Relaxed surfaces of TiPdPb (F-43m)

Miller indices refer to the conventional cell with roughly a = 6.3 Å. A slab's termination, or an adsorbate's site, needn't be the most stable one. Unless it was free, the lattice is the bulk crystal's, which may come from another functional.

A (311) slab (8 Pb, 8 Pd and 8 Ti atoms), relaxed in r2SCAN with the first 10 atoms held:
24
Lattice="4.4324 0 0 -2.2162 7.3503 0 0 0 29.3474" pbc="T T F"
Pb 2.216 6.014 11.602
Ti 2.216 0.668 12.547
Pd 0 5.346 13.02
Pb 0 2.673 13.492
Ti 2.216 4.677 14.437
Pd 2.216 2.005 14.91
Pb 0 6.682 15.382
Ti 0 1.336 16.327
Pd 2.216 6.014 16.8
Pb 2.216 3.341 17.272
Pd 2.216 0.575 7.464
Pb 0.001 5.271 7.72
Ti 2.217 7.303 8.791
Pd 2.217 4.756 9.253
Pb 2.216 2.065 9.687
Ti 0 3.997 10.605
Pd 0 1.328 11.135
Ti 0 5.364 18.138
Pd 0 2.764 18.727
Pb 0 0.042 19.286
Ti 2.216 4.544 20.017
Ti 2.216 1.897 20.104
Pd 0 6.15 20.455
Pb 0 3.439 21.501

A (100) slab (10 Pb, 10 Pd and 10 Ti atoms), relaxed in r2SCAN:
30
Lattice="6.2684 0 0 0 6.2684 0 0 0 30.3709" pbc="T T F"
Pd 1.567 4.701 7.641
Pb 3.362 0.227 8.705
Pb 6.041 2.907 8.705
Ti 3.031 3.237 9.081
Ti 0.103 6.165 9.081
Pd 1.567 1.567 10.49
Pd 4.701 4.701 10.49
Ti 0.003 3.137 12.019
Ti 3.131 6.266 12.019
Pb 0 0 12.075
Pb 3.134 3.135 12.075
Pd 4.701 1.567 13.611
Pd 1.567 4.701 13.617
Ti 0 0 15.185
Pb 3.136 0 15.185
Ti 3.134 3.134 15.185
Pb 6.266 3.134 15.185
Pd 1.567 1.567 16.754
Pd 4.701 4.701 16.76
Pb 0 0 18.295
Pb 3.134 3.134 18.295
Ti 3.131 0.003 18.352
Ti 0.003 3.131 18.352
Pd 4.701 1.567 19.881
Pd 1.567 4.701 19.881
Ti 0.103 0.103 21.29
Ti 3.031 3.031 21.29
Pb 6.041 3.362 21.666
Pb 3.362 6.041 21.666
Pd 1.567 1.567 22.73

A (331) slab (10 Pb, 10 Pd and 10 Ti atoms), relaxed in r2SCAN with the first 12 atoms held:
30
Lattice="4.4324 0 0 2.2162 9.6602 0 0 0 28.3616" pbc="T T F"
Pb 4.432 4.067 11.664
Pd 2.216 2.542 12.024
Ti 4.432 1.017 12.383
Pb 2.216 7.626 13.102
Pd 4.432 6.101 13.462
Ti 2.216 4.576 13.821
Pb 2.216 1.525 14.54
Pd 0 0 14.9
Ti 4.432 8.135 15.259
Pb 4.432 5.084 15.978
Pd 2.216 3.559 16.338
Ti 4.432 2.034 16.697
Pb 4.432 2.875 7.514
Pd 2.216 1.356 7.835
Ti 2.216 9.574 8.253
Pb 2.216 6.687 8.442
Pd 4.432 5.089 9.157
Ti 2.216 3.65 9.392
Pb 2.216 0.454 10.33
Pd 2.216 8.568 10.58
Ti 4.432 7.06 10.885
Pb 2.216 8.618 17.352
Pd 4.432 7.106 17.813
Ti 2.216 5.734 18.065
Ti 4.432 4.189 18.868
Pd 4.432 0.946 19.111
Pb 2.216 2.449 19.098
Ti 4.432 9.163 19.342
Pd 2.216 4.901 20.343
Pb 4.432 6.629 20.648

A (210) slab (20 Pb, 20 Pd and 20 Ti atoms), relaxed in r2SCAN:
60
Lattice="6.2684 0 0 0 14.0165 0 0 0 28.7165" pbc="T T F"
Pb 3.658 4.646 7.491
Pd 4.557 2.159 8.202
Pd 1.29 9.155 8.264
Pb 3.028 13.977 8.282
Pb 6.035 6.813 8.513
Ti 6.224 0.098 8.883
Ti 2.949 7.095 8.94
Ti 1.559 11.893 9.348
Pd 4.867 12.022 9.415
Pd 1.696 5.037 9.543
Pb 3.321 9.835 10.027
Ti 3.164 2.803 10.133
Pb 0.099 2.907 10.058
Ti 0.004 9.709 10.212
Pd 1.639 0.661 10.739
Pd 4.74 7.692 10.894
Ti 3.229 12.651 11.432
Ti 0.065 5.621 11.543
Pb 3.233 5.586 11.648
Pb 0.044 12.649 11.657
Pd 1.661 10.519 12.149
Pd 4.805 3.478 12.262
Ti 0.06 1.443 12.942
Pb 3.187 1.387 12.9
Pb 0.077 8.427 12.968
Ti 3.169 8.423 12.959
Pd 1.603 6.305 13.684
Pd 4.762 13.345 13.712
Ti 3.188 4.206 14.346
Pb 3.179 11.222 14.308
Pb 0.045 4.197 14.408
Ti 0.053 11.212 14.37
Pd 1.628 2.073 15.004
Pd 4.737 9.113 15.032
Pb 3.212 6.991 15.748
Pb 0.053 0.015 15.816
Ti 0.035 6.995 15.758
Ti 3.194 13.976 15.774
Pd 1.671 11.94 16.455
Pd 4.795 4.899 16.567
Pb 3.178 2.769 17.059
Pb 0.099 9.832 17.069
Ti 3.199 9.797 17.173
Ti 0.095 2.767 17.285
Pd 1.606 7.726 17.822
Pd 4.774 0.741 17.978
Ti 3.138 5.709 18.505
Ti 0.03 12.615 18.584
Pb 0.187 5.583 18.689
Pb 3.233 12.511 18.659
Pd 4.83 10.381 19.173
Pd 1.733 3.396 19.302
Ti 4.693 3.525 19.369
Ti 3.09 1.303 19.834
Ti 6.083 8.323 19.776
Pb 2.901 8.605 20.204
Pb 6.163 1.441 20.434
Pd 4.424 6.263 20.453
Pd 1.423 13.26 20.514
Pb 0.524 10.772 21.225
